Relaxed structures from a DFT study of an O vacancy in amorphous In-Ga-Zn oxide (In:Ga:Zn = 1:3:2)

They can include metastable forms and reference structures, such as a clean host or a free molecule. Learned potentials proposed many of the starting structures, and made any amorphous part.

A periodic cell (Ga36In12O95Zn24, charge +2), relaxed in HSE06:
167
Lattice="12.777 0 0 0 12.777 0 0 0 12.777" pbc="T T T"
O 7.466 0.848 0.004
O 10.427 1.117 0.342
O 2.781 7.359 0.347
O 0.835 12.632 0.281
Ga 6.769 2.525 0.38
O 0.432 9.425 0.382
O 8.837 11.284 0.355
Ga 2.438 5.424 0.797
O 5.149 8.575 0.802
O 3.166 10.39 0.808
O 3.628 1.038 1.137
O 1.409 3.126 1.158
O 9.761 6.23 1.206
Zn 1.255 10.985 1.168
O 5.801 11.522 1.236
Ga 7.468 12.249 1.238
In 11.736 5.68 1.359
Zn 1.662 1.09 1.492
Zn 8.162 5.114 1.495
Ga 6.746 7.93 1.545
O 6.546 6.098 1.646
Ga 3.535 8.766 1.736
O 3.772 4.728 1.811
O 0.967 5.948 1.83
In 9.81 9.873 1.868
Zn 11.357 0.524 1.996
Zn 4.144 2.809 2.024
O 6.124 2.592 2.092
O 11.356 11.357 2.18
In 4.032 11.965 2.251
O 8.047 8.925 2.49
O 11.48 3.975 2.632
Ga 0.412 3.289 2.697
O 8.558 3.84 2.839
O 1.969 12.05 2.835
O 0.231 1.439 2.862
O 8.048 11.945 2.933
In 4.977 5.928 3.08
O 3.294 7.47 3.052
O 11.188 8.945 3.226
O 10.165 1.269 3.312
Ga 10.072 3.04 3.429
O 3.68 10.078 3.425
Ga 7.007 3.209 3.609
O 6.001 7.811 3.574
O 3.392 2.354 3.762
Ga 11.839 10.608 3.794
In 1.521 6.423 3.891
O 5.17 12.595 3.871
O 1.135 4.176 4.119
O 12.161 6.416 4.119
Ga 6.708 11.726 4.161
O 5.971 4.547 4.316
Zn 9.304 0 4.372
Zn 1.086 0.718 4.4
Ga 7.513 8.59 4.365
Zn 4.466 8.653 4.432
Ga 2.393 11.007 4.457
O 0.661 10.348 4.614
Ga 2.866 3.795 4.698
Ga 10.865 7.804 4.666
O 3.463 5.516 4.864
Zn 4.264 1.102 4.98
O 7.765 2.276 4.982
O 9.201 8.821 5.029
O 10.651 11.432 5.003
O 6.581 10.111 5.109
O 10.364 3.531 5.219
Ga 11.516 5.035 5.227
O 10.113 6.258 5.421
O 2.593 12.762 5.395
O 7.729 12.432 5.574
O 1.589 7.341 5.784
O 12.719 1.339 5.902
O 7.28 7.239 6.036
Zn 6.312 5.071 6.086
Zn 0.796 9.068 6.121
Ga 10.042 10.114 6.133
Ga 8.817 3.181 6.214
O 11.448 8.818 6.234
O 2.802 10.4 6.231
O 5.386 1.989 6.289
O 4.494 8.103 6.275
O 2.54 3.25 6.422
Ga 6.943 1.049 6.638
Ga 0.76 2.826 6.65
O 12.557 4.41 6.638
Ga 8.841 6.426 6.683
O 8.077 4.738 6.849
In 3.19 6.471 6.798
Ga 7.018 10.872 6.842
Ga 2.555 12.142 7.231
Ga 12.028 0.276 7.267
Ga 6.067 7.734 7.308
Ga 3.924 9.563 7.441
O 8.722 10.399 7.392
O 8.364 1.911 7.489
Zn 4.068 2.619 7.494
O 5.206 5.853 7.572
O 0.788 12.089 7.743
O 6.272 12.331 7.654
O 5.89 9.586 7.837
O 11.149 11.476 7.853
O 3.392 0.828 8.127
O 9.689 7.087 8.134
Zn 11.366 8.097 8.138
O 0.622 9.129 8.085
Zn 0.306 5.163 8.286
O 11.036 1.437 8.354
O 0.893 2.315 8.42
O 2.115 5.896 8.575
O 3.124 8.358 8.588
O 3.582 11.091 8.571
Ga 12.687 10.703 8.749
O 6.713 7.387 9.1
Ga 1.403 7.663 9.055
Zn 4.896 12.664 9.064
Zn 9.193 1.601 9.175
O 12.419 6.794 9.191
In 9.606 10.91 9.243
O 4.073 3.463 9.312
Zn 2.435 1.816 9.441
Ga 12.119 2.412 9.402
Ga 5.755 5.841 9.41
Zn 8.626 7.56 9.594
O 11.277 9.576 9.648
O 6.227 1.323 9.723
Zn 6.316 9.517 9.798
O 12.466 4.143 9.874
O 6.795 4.388 10
O 8.421 9.397 10.08
In 2.696 10.045 10.139
Ga 5.585 2.93 10.24
Zn 3.035 5.03 10.185
O 0.873 11.227 10.345
O 9.022 12.683 10.346
O 9.585 3.09 10.456
O 4.559 6.098 10.726
In 11.562 5.719 10.846
O 1.45 8.434 10.757
Zn 7.034 0.085 10.935
O 4.508 9.287 10.878
O 12.428 1.599 11.039
Ga 8.397 4.395 10.96
O 9.372 6.115 11.026
O 6.665 10.971 11.166
O 4.221 12.417 11.184
O 2.393 1.965 11.301
Ga 0.115 12.599 11.429
O 11.289 11.63 11.514
In 11.802 9.588 11.665
O 1.958 4.99 11.821
In 0.806 3.247 11.95
Zn 4.447 7.584 11.908
O 5.23 2.558 12.048
Zn 8.106 9.814 11.965
Ga 3.864 1.19 12.085
Ga 9.8 12.547 12.096
Zn 10.481 2.733 12.189
O 12.239 6.994 12.34
In 4.929 10.725 12.325
O 11.67 4.242 12.472
Ga 1.122 7.839 12.495
Ga 9.275 7.288 12.609
O 7.601 8.01 12.587
O 7.966 3.855 12.671
O 10.119 8.94 12.709

A periodic cell (Ga36In12O95Zn24, charge +2), relaxed in r2SCAN:
167
Lattice="12.777 0 0 0 12.777 0 0 0 12.777" pbc="T T T"
O 10.255 9.059 0.143
O 2.776 7.151 0.237
Ga 6.811 2.554 0.318
O 0.544 9.445 0.298
O 8.73 11.284 0.334
O 10.338 1.176 0.352
O 0.525 12.636 0.418
O 5.161 8.324 0.685
Ga 2.384 5.123 0.76
O 3.598 0.866 1.028
O 1.467 3.158 1.083
O 3.169 10.113 1.114
Zn 1.326 10.979 1.158
Ga 7.386 12.258 1.242
Zn 8.295 5.073 1.346
In 11.779 5.69 1.336
O 9.816 6.286 1.275
O 5.8 11.373 1.31
Zn 1.677 1.061 1.485
Ga 6.78 7.795 1.526
Ga 3.488 8.372 1.538
O 6.647 5.97 1.673
Zn 4.235 2.694 1.804
O 3.798 4.637 1.803
Zn 11.469 0.503 1.859
O 1.013 5.729 1.911
In 9.678 10.029 1.935
O 6.208 2.434 2.056
O 11.333 11.35 2.241
In 4.032 11.869 2.328
O 8.034 8.855 2.606
Ga 0.506 3.392 2.662
O 8.644 3.742 2.686
O 0.273 1.537 2.813
O 1.92 12.039 2.833
O 11.559 4.128 2.872
O 8.097 11.924 2.915
In 5.013 5.789 3.079
O 3.247 7.44 3.065
O 10.284 1.235 3.259
Ga 10.144 2.999 3.387
Ga 7.088 3.155 3.489
O 5.847 7.769 3.479
O 10.788 9.106 3.574
O 3.396 2.333 3.654
O 3.828 10.311 3.798
O 5.263 12.774 3.815
In 1.618 6.352 3.947
Ga 11.767 10.685 3.89
Ga 6.708 11.77 4.126
O 1.166 4.144 4.197
O 12.302 6.545 4.191
O 6.026 4.417 4.255
Ga 7.279 8.607 4.266
Zn 9.291 0.112 4.359
Zn 1.069 0.805 4.377
Zn 4.273 8.592 4.384
Ga 2.32 11.051 4.498
Ga 2.918 3.733 4.691
O 0.597 10.297 4.666
Ga 11.089 7.821 4.811
O 7.811 2.255 4.929
O 3.549 5.453 4.852
Zn 4.235 1.156 4.951
Ga 11.536 5.018 5.045
O 6.725 10.185 5.093
O 10.608 11.573 5.071
O 10.354 3.545 5.181
O 10.119 6.324 5.299
O 2.562 0.008 5.392
O 7.686 12.519 5.581
O 1.773 7.38 5.782
O 12.702 1.378 5.863
O 7.653 7.73 5.886
Zn 6.028 4.435 6.146
Ga 8.832 3.261 6.163
O 4.672 8.113 6.224
Zn 1.006 9.086 6.2
O 5.351 2.244 6.265
O 2.697 10.386 6.324
O 2.503 3.223 6.432
O 11.198 8.889 6.373
Ga 6.926 1.243 6.522
Ga 10.344 10.548 6.535
Ga 0.692 2.896 6.617
O 12.497 4.477 6.578
O 7.946 4.812 6.596
Ga 8.835 6.409 6.591
In 3.334 6.445 6.881
Ga 7.086 11.122 6.862
Ga 6.319 8.164 7.076
Ga 2.476 12.118 7.218
O 8.723 10.49 7.43
Ga 12.176 0.535 7.461
O 8.265 2.094 7.468
Ga 3.907 9.542 7.471
Zn 3.995 2.683 7.575
O 5.058 5.309 7.559
O 6.343 12.616 7.738
O 5.877 9.89 7.754
O 0.746 12.079 7.808
O 3.298 0.818 8.046
O 11.116 11.523 7.961
O 9.57 7.032 8.104
O 0.638 9.161 8.096
Zn 0.249 5.193 8.245
O 10.813 1.425 8.325
Zn 11.201 8.046 8.271
O 0.546 2.143 8.354
O 3.184 8.125 8.367
O 2.077 5.808 8.569
O 3.51 11.041 8.645
O 6.518 7.543 8.776
Ga 12.638 10.678 8.801
Zn 4.785 12.566 8.868
Ga 1.45 7.656 8.999
Zn 8.951 1.51 9.148
Ga 5.844 5.841 9.18
O 12.449 6.836 9.161
Zn 2.165 1.732 9.348
O 3.859 3.219 9.447
In 9.511 10.839 9.415
Ga 11.637 2.547 9.501
Zn 8.474 7.214 9.681
O 11.222 9.541 9.692
O 7.499 5.348 9.818
Zn 6.24 9.44 9.778
O 12.472 4.153 9.856
Zn 3.022 4.95 10.104
O 8.291 9.259 10.086
O 7.024 2.436 10.158
O 9.795 3.033 10.319
O 8.771 12.668 10.34
In 2.645 10.222 10.385
O 0.661 11.213 10.449
Ga 5.222 2.618 10.539
O 4.961 0.718 10.611
Ga 8.121 3.869 10.616
O 4.657 5.88 10.561
O 1.581 8.426 10.691
O 4.5 9.102 10.809
In 11.6 5.752 10.857
Zn 6.836 0.092 10.967
O 12.261 1.619 11.003
O 9.738 6.573 11.069
O 2.148 1.57 11.24
O 6.493 10.947 11.186
O 11.07 11.716 11.445
Ga 12.729 12.675 11.467
O 1.965 4.822 11.743
Zn 4.433 7.361 11.693
In 11.794 9.736 11.719
O 3.351 11.602 11.751
Ga 3.561 0.626 11.941
In 0.712 3.147 11.862
Zn 8.001 9.827 11.935
Ga 9.603 12.664 12.099
O 5.161 2.871 12.343
Zn 10.194 2.907 12.354
O 12.365 6.939 12.401
Ga 1.172 7.835 12.398
O 8.207 3.714 12.538
O 11.642 4.207 12.531
In 4.925 10.351 12.482
Ga 9.458 7.417 12.657
O 7.725 8.067 12.708
O 7.447 0.819 12.753

A periodic cell (Ga36In12O95Zn24, charge +2), relaxed in HSE06:
167
Lattice="12.777 0 0 0 12.777 0 0 0 12.777" pbc="T T T"
O 10.277 9.049 0.145
O 2.776 7.153 0.217
O 10.334 1.165 0.345
Ga 6.81 2.546 0.322
O 0.539 9.439 0.269
O 8.735 11.271 0.344
O 0.552 12.619 0.409
O 5.174 8.319 0.677
Ga 2.375 5.123 0.768
O 3.606 0.858 1.03
O 1.457 3.155 1.098
O 3.183 10.087 1.105
Zn 1.353 10.961 1.127
Ga 7.382 12.239 1.241
In 11.795 5.654 1.298
O 9.842 6.271 1.253
O 5.792 11.366 1.298
Zn 8.3 5.082 1.35
Zn 1.685 1.024 1.511
Ga 6.787 7.8 1.532
Ga 3.5 8.349 1.522
O 6.653 5.982 1.687
Zn 4.235 2.698 1.811
O 3.802 4.649 1.792
Zn 11.434 0.502 1.879
O 1.011 5.769 1.901
In 9.692 9.995 1.926
O 6.21 2.46 2.059
O 11.296 11.347 2.256
In 4.038 11.847 2.323
O 8.039 8.862 2.62
Ga 0.49 3.354 2.668
O 8.639 3.762 2.698
O 0.275 1.505 2.83
O 11.557 4.083 2.771
O 1.944 12.02 2.807
O 8.07 11.946 2.919
O 3.253 7.418 3.045
In 5.009 5.793 3.067
O 10.274 1.262 3.276
Ga 10.146 3.027 3.379
Ga 7.084 3.182 3.49
O 5.842 7.777 3.475
O 10.818 9.08 3.552
O 3.399 2.356 3.658
O 3.811 10.299 3.792
O 5.236 12.753 3.818
In 1.614 6.346 3.935
Ga 11.759 10.67 3.889
Ga 6.7 11.787 4.134
O 1.147 4.146 4.181
Zn 9.292 0.099 4.345
O 6.023 4.447 4.251
O 12.308 6.52 4.253
Ga 7.261 8.621 4.269
Zn 1.024 0.804 4.422
Zn 4.25 8.578 4.378
Ga 2.316 11.062 4.483
Ga 2.889 3.738 4.694
O 0.593 10.321 4.664
Ga 11.092 7.819 4.813
Zn 4.225 1.163 4.935
O 7.797 2.288 4.933
O 3.527 5.449 4.856
Ga 11.528 5.045 5.135
O 6.731 10.204 5.097
O 10.593 11.55 5.061
O 10.357 3.578 5.171
O 10.114 6.341 5.325
O 2.534 0.009 5.385
O 7.674 12.539 5.578
O 1.806 7.404 5.743
O 12.668 1.38 5.898
O 7.64 7.744 5.887
Zn 6.034 4.456 6.142
Ga 8.83 3.277 6.153
O 4.672 8.13 6.225
Zn 1.03 9.098 6.194
O 5.349 2.241 6.264
O 2.703 10.404 6.32
O 2.48 3.198 6.423
O 11.181 8.894 6.363
Ga 6.929 1.258 6.525
Ga 10.34 10.55 6.536
O 12.498 4.464 6.62
O 7.953 4.825 6.598
Ga 8.819 6.431 6.6
Ga 0.68 2.881 6.651
In 3.334 6.465 6.872
Ga 7.084 11.138 6.86
Ga 6.311 8.18 7.077
Ga 2.462 12.118 7.211
O 8.722 10.518 7.432
Ga 12.165 0.529 7.492
O 8.286 2.096 7.452
O 5.061 5.343 7.548
Ga 3.906 9.555 7.466
Zn 3.981 2.67 7.562
O 6.343 12.625 7.735
O 5.874 9.902 7.751
O 0.739 12.077 7.811
O 3.289 0.807 8.039
O 11.116 11.517 7.96
O 9.568 7.051 8.101
O 0.614 9.154 8.083
Zn 0.275 5.191 8.275
Zn 11.212 8.05 8.27
O 3.169 8.138 8.341
O 10.818 1.41 8.37
O 0.544 2.131 8.377
O 2.094 5.824 8.567
O 3.5 11.039 8.646
O 6.523 7.551 8.77
Ga 12.638 10.675 8.802
Zn 4.779 12.565 8.857
Ga 1.451 7.666 8.995
Zn 8.942 1.52 9.156
Ga 5.85 5.853 9.171
O 12.458 6.84 9.165
Zn 2.17 1.715 9.356
O 3.879 3.209 9.436
In 9.508 10.838 9.407
Ga 11.634 2.543 9.531
Zn 8.482 7.213 9.682
O 11.221 9.558 9.698
O 7.495 5.35 9.824
Zn 6.241 9.443 9.775
O 12.459 4.153 9.853
O 7.03 2.442 10.145
Zn 3.039 4.941 10.107
O 8.297 9.271 10.088
O 9.787 3.035 10.326
O 8.778 12.648 10.349
In 2.649 10.234 10.387
O 0.667 11.221 10.439
Ga 5.231 2.598 10.532
O 4.664 5.888 10.546
O 4.968 0.703 10.611
Ga 8.114 3.871 10.624
O 1.598 8.438 10.68
In 11.604 5.748 10.848
O 4.496 9.109 10.807
Zn 6.839 0.07 10.989
O 12.286 1.62 11.02
O 9.756 6.578 11.065
O 2.169 1.576 11.246
O 6.489 10.93 11.202
O 11.084 11.716 11.459
Ga 12.736 12.671 11.474
Zn 4.426 7.364 11.678
In 11.789 9.747 11.716
O 1.98 4.796 11.752
O 3.357 11.598 11.755
Ga 3.569 0.622 11.95
In 0.729 3.135 11.881
Zn 8 9.82 11.938
Ga 9.608 12.645 12.104
O 5.174 2.855 12.328
Zn 10.194 2.901 12.352
O 12.386 6.913 12.382
Ga 1.173 7.833 12.378
O 8.198 3.708 12.54
O 11.653 4.195 12.498
In 4.918 10.341 12.48
Ga 9.478 7.412 12.654
O 7.753 8.069 12.73
O 7.439 0.808 12.767

A periodic cell (Ga36In12O95Zn24), relaxed in r2SCAN:
167
Lattice="12.777 0 0 0 12.777 0 0 0 12.777" pbc="T T T"
O 7.373 0.903 0.031
O 10.13 9.14 0.085
O 2.755 7.135 0.307
O 10.343 1.25 0.397
Ga 6.751 2.607 0.405
O 8.889 11.433 0.366
O 0.476 12.662 0.463
Ga 2.429 5.29 0.735
O 3.618 0.905 1.013
O 1.435 2.979 1.078
O 4.968 8.707 1.121
O 1.661 9.299 1.198
Ga 7.494 12.331 1.248
O 5.873 11.457 1.301
Zn 8.191 5.146 1.417
O 9.703 6.39 1.372
Zn 0.792 11.009 1.412
Zn 1.659 1.025 1.542
In 11.7 5.806 1.599
O 6.553 6.107 1.625
Ga 6.678 7.97 1.689
Zn 4.159 2.75 1.764
O 3.766 4.657 1.816
Ga 3.237 8.508 1.786
Zn 11.485 0.575 1.892
O 1.016 5.482 1.993
In 9.757 10.001 1.977
O 6.138 2.508 2.142
O 11.579 11.352 2.213
In 4.075 11.955 2.217
Ga 0.52 3.43 2.642
O 8.034 8.98 2.633
O 8.594 3.786 2.735
O 11.513 4.002 2.75
O 2.005 12.014 2.734
O 0.259 1.531 2.905
O 8.106 11.937 2.941
In 4.97 5.858 3.072
O 3.281 7.324 3.18
O 10.231 1.209 3.285
O 11.182 8.996 3.291
O 3.616 10.054 3.323
Ga 10.107 2.986 3.39
Ga 7.043 3.207 3.574
O 6.031 7.763 3.615
O 3.42 2.337 3.654
Ga 11.861 10.628 3.901
O 5.163 12.542 3.894
In 1.549 6.29 3.988
O 12.14 6.439 4.021
Ga 6.721 11.671 4.127
O 1.106 4.062 4.284
O 6.052 4.556 4.305
Zn 9.303 0.036 4.394
Zn 4.51 8.705 4.369
Ga 2.381 11.031 4.401
Zn 1.002 0.897 4.492
Ga 7.555 8.583 4.467
Ga 2.886 3.685 4.739
Ga 10.85 7.863 4.741
O 0.685 10.346 4.714
Zn 4.217 1.096 4.916
O 7.776 2.261 4.966
O 3.49 5.4 4.956
O 10.642 11.474 5.028
O 6.573 10.113 5.131
O 10.358 3.514 5.188
Ga 11.512 5.023 5.158
O 9.247 8.902 5.157
O 2.494 0.009 5.319
O 10.134 6.279 5.43
O 7.681 12.439 5.573
O 1.569 7.295 5.829
O 12.645 1.42 5.989
O 7.317 7.283 6.029
Zn 6.286 5.064 6.086
Ga 8.841 3.201 6.201
O 4.532 8.132 6.197
Zn 0.777 9.003 6.193
O 2.933 10.488 6.218
O 5.312 1.983 6.265
O 11.496 8.824 6.341
Ga 10.119 10.206 6.291
Ga 6.933 1.133 6.544
O 2.5 3.114 6.459
O 12.48 4.512 6.679
Ga 8.858 6.44 6.715
Ga 0.678 2.92 6.754
O 8.086 4.754 6.785
In 3.227 6.464 6.861
Ga 7.011 10.964 6.873
Ga 6.067 7.835 7.249
Ga 2.472 12.099 7.158
Ga 11.972 0.308 7.316
O 8.689 10.477 7.448
O 8.336 1.941 7.458
Zn 4.013 2.528 7.547
O 5.242 5.79 7.547
Ga 3.892 9.53 7.494
O 5.848 9.728 7.798
O 11.122 11.436 7.774
O 0.749 12.14 7.783
O 6.366 12.487 7.777
O 3.303 0.73 8.059
O 9.64 7.116 8.18
O 0.847 9.228 8.153
Zn 11.286 8.103 8.293
O 10.948 1.405 8.386
Zn 0.17 5.249 8.382
O 3.258 8.068 8.415
O 0.686 2.469 8.551
O 2.046 5.793 8.585
O 3.502 10.992 8.699
Ga 12.712 10.709 8.787
Zn 4.805 12.489 8.875
O 6.603 7.569 9.023
Zn 9.087 1.47 9.142
Ga 1.52 7.691 9.092
O 12.51 6.956 9.329
In 9.601 10.895 9.32
Zn 2.185 1.638 9.389
O 3.846 3.112 9.445
Ga 5.853 5.894 9.372
Ga 11.76 2.579 9.524
O 11.306 9.632 9.631
Zn 8.52 7.292 9.736
Zn 6.386 9.475 9.78
O 7.468 5.235 9.871
O 12.263 4.304 9.967
Zn 2.949 4.825 10.067
O 8.425 9.336 10.116
O 6.94 2.283 10.211
O 9.727 2.952 10.374
O 0.872 11.267 10.381
O 8.889 12.681 10.359
In 2.757 10.256 10.509
Ga 5.144 2.505 10.62
Ga 8.052 3.738 10.649
O 4.509 5.855 10.563
O 4.875 0.591 10.694
O 1.941 8.301 10.845
O 4.627 9.112 10.839
Zn 6.941 0.198 10.977
O 12.297 1.712 11.08
In 11.58 5.937 11.063
O 6.637 11.028 11.146
O 2.034 1.028 11.191
O 9.663 6.664 11.189
O 11.289 11.818 11.347
Ga 0.268 0.001 11.416
Zn 3.859 7.421 11.408
In 11.899 9.787 11.745
O 1.983 4.725 11.769
Zn 8.251 9.947 11.943
Ga 3.533 0.356 12.011
In 0.513 3.292 12.014
Ga 9.847 12.703 12.05
O 3.431 11.295 12.258
O 5.13 2.947 12.376
Zn 10.124 2.99 12.416
In 5.284 10.216 12.492
O 8.139 3.746 12.588
O 11.513 4.344 12.645
Ga 1.091 8.13 12.582
O 12.465 6.931 12.695
Ga 9.26 7.501 12.759
O 7.538 8.269 12.775

A periodic cell (Ga36In12O95Zn24), relaxed in HSE06:
167
Lattice="12.777 0 0 0 12.777 0 0 0 12.777" pbc="T T T"
O 7.368 0.891 0.045
O 7.562 8.26 0.003
O 10.145 9.133 0.077
O 2.754 7.136 0.292
O 10.346 1.232 0.388
Ga 6.75 2.596 0.408
O 8.889 11.419 0.377
O 0.489 12.643 0.467
Ga 2.423 5.303 0.735
O 3.618 0.89 1.016
O 1.413 2.967 1.093
O 4.972 8.711 1.113
O 1.668 9.283 1.197
Ga 7.484 12.31 1.247
O 9.728 6.379 1.349
O 5.852 11.46 1.289
Zn 8.199 5.151 1.418
Zn 0.811 10.998 1.419
Zn 1.657 1.012 1.549
In 11.712 5.77 1.558
O 6.564 6.124 1.626
Ga 6.688 7.983 1.685
Zn 4.165 2.753 1.77
O 3.77 4.667 1.796
Ga 3.239 8.484 1.765
Zn 11.466 0.566 1.907
O 1.014 5.497 1.993
In 9.783 9.966 1.96
O 6.145 2.533 2.145
O 11.564 11.336 2.22
In 4.077 11.95 2.229
O 8.046 8.998 2.626
Ga 0.505 3.403 2.655
O 11.51 3.981 2.704
O 2.021 12.005 2.733
O 8.591 3.808 2.755
O 0.258 1.51 2.919
O 8.072 11.969 2.947
In 4.977 5.861 3.037
O 3.292 7.305 3.161
O 10.223 1.23 3.295
O 11.181 8.982 3.296
O 3.611 10.051 3.331
Ga 10.103 3.005 3.397
Ga 7.036 3.233 3.579
O 6.043 7.777 3.605
O 3.434 2.358 3.661
Ga 11.852 10.614 3.903
O 5.145 12.533 3.902
In 1.547 6.282 3.985
O 12.147 6.42 4.054
Ga 6.714 11.696 4.145
O 1.102 4.06 4.273
O 6.037 4.586 4.294
Zn 9.302 0.028 4.38
Zn 4.499 8.684 4.355
Ga 2.381 11.028 4.401
Zn 0.976 0.885 4.519
Ga 7.554 8.601 4.458
Ga 2.874 3.691 4.743
Ga 10.859 7.851 4.742
O 0.681 10.358 4.706
Zn 4.21 1.101 4.914
O 7.758 2.297 4.978
O 3.461 5.403 4.972
O 10.627 11.456 5.017
O 6.598 10.132 5.136
O 10.357 3.534 5.19
Ga 11.514 5.034 5.197
O 9.245 8.878 5.154
O 2.483 0.003 5.319
O 10.142 6.285 5.452
O 7.677 12.461 5.579
O 1.584 7.312 5.803
O 12.632 1.419 6.013
O 7.309 7.29 6.032
Zn 6.307 5.127 6.065
Ga 8.832 3.221 6.201
O 4.532 8.148 6.195
Zn 0.774 9.007 6.186
O 2.923 10.495 6.223
O 5.309 1.96 6.28
O 11.49 8.83 6.328
Ga 10.106 10.19 6.273
O 2.489 3.086 6.447
Ga 6.938 1.143 6.559
O 12.492 4.503 6.692
Ga 8.857 6.464 6.718
Ga 0.676 2.91 6.77
O 8.09 4.777 6.78
In 3.222 6.487 6.853
Ga 7.014 10.97 6.877
Ga 2.461 12.1 7.153
Ga 11.968 0.309 7.339
Ga 6.059 7.842 7.252
O 8.696 10.486 7.438
O 8.346 1.954 7.457
Zn 4.001 2.516 7.544
O 5.242 5.824 7.539
Ga 3.892 9.54 7.488
O 5.847 9.731 7.795
O 11.12 11.445 7.78
O 0.744 12.138 7.782
O 6.376 12.485 7.786
O 3.298 0.717 8.059
O 0.815 9.218 8.15
O 9.639 7.147 8.172
Zn 11.299 8.113 8.295
O 10.962 1.41 8.411
Zn 0.188 5.246 8.393
O 3.239 8.082 8.393
O 0.7 2.471 8.565
O 2.057 5.804 8.583
O 3.501 10.985 8.703
Ga 12.707 10.713 8.788
Zn 4.801 12.483 8.871
O 6.609 7.574 9.02
Zn 9.097 1.48 9.15
Ga 1.517 7.696 9.09
O 12.514 6.954 9.328
In 9.597 10.894 9.304
Zn 2.196 1.626 9.399
O 3.854 3.099 9.449
Ga 5.858 5.903 9.363
Ga 11.785 2.576 9.537
O 11.296 9.649 9.631
Zn 8.529 7.314 9.731
Zn 6.38 9.475 9.784
O 7.452 5.222 9.876
O 12.245 4.308 9.958
Zn 2.958 4.819 10.071
O 8.423 9.357 10.112
O 6.939 2.275 10.219
O 9.712 2.954 10.384
O 0.876 11.273 10.368
O 8.905 12.664 10.361
O 4.51 5.864 10.546
In 2.75 10.257 10.501
Ga 5.146 2.486 10.623
O 4.876 0.58 10.698
Ga 8.039 3.735 10.659
O 1.946 8.309 10.835
O 4.623 9.12 10.84
Zn 6.951 0.189 10.992
In 11.581 5.936 11.05
O 12.324 1.72 11.093
O 2.042 1.005 11.194
O 9.678 6.671 11.177
O 6.632 11.019 11.168
Zn 3.861 7.425 11.397
O 11.307 11.814 11.364
Ga 0.28 12.772 11.428
In 11.904 9.787 11.73
O 1.989 4.698 11.779
Zn 8.242 9.942 11.946
Ga 3.536 0.345 12.017
In 0.51 3.296 12.039
Ga 9.854 12.677 12.056
O 3.425 11.287 12.237
O 5.136 2.93 12.373
Zn 10.119 2.971 12.404
In 5.261 10.222 12.489
O 8.131 3.738 12.594
O 11.511 4.334 12.622
Ga 1.078 8.141 12.568
O 12.487 6.898 12.674
Ga 9.278 7.497 12.748
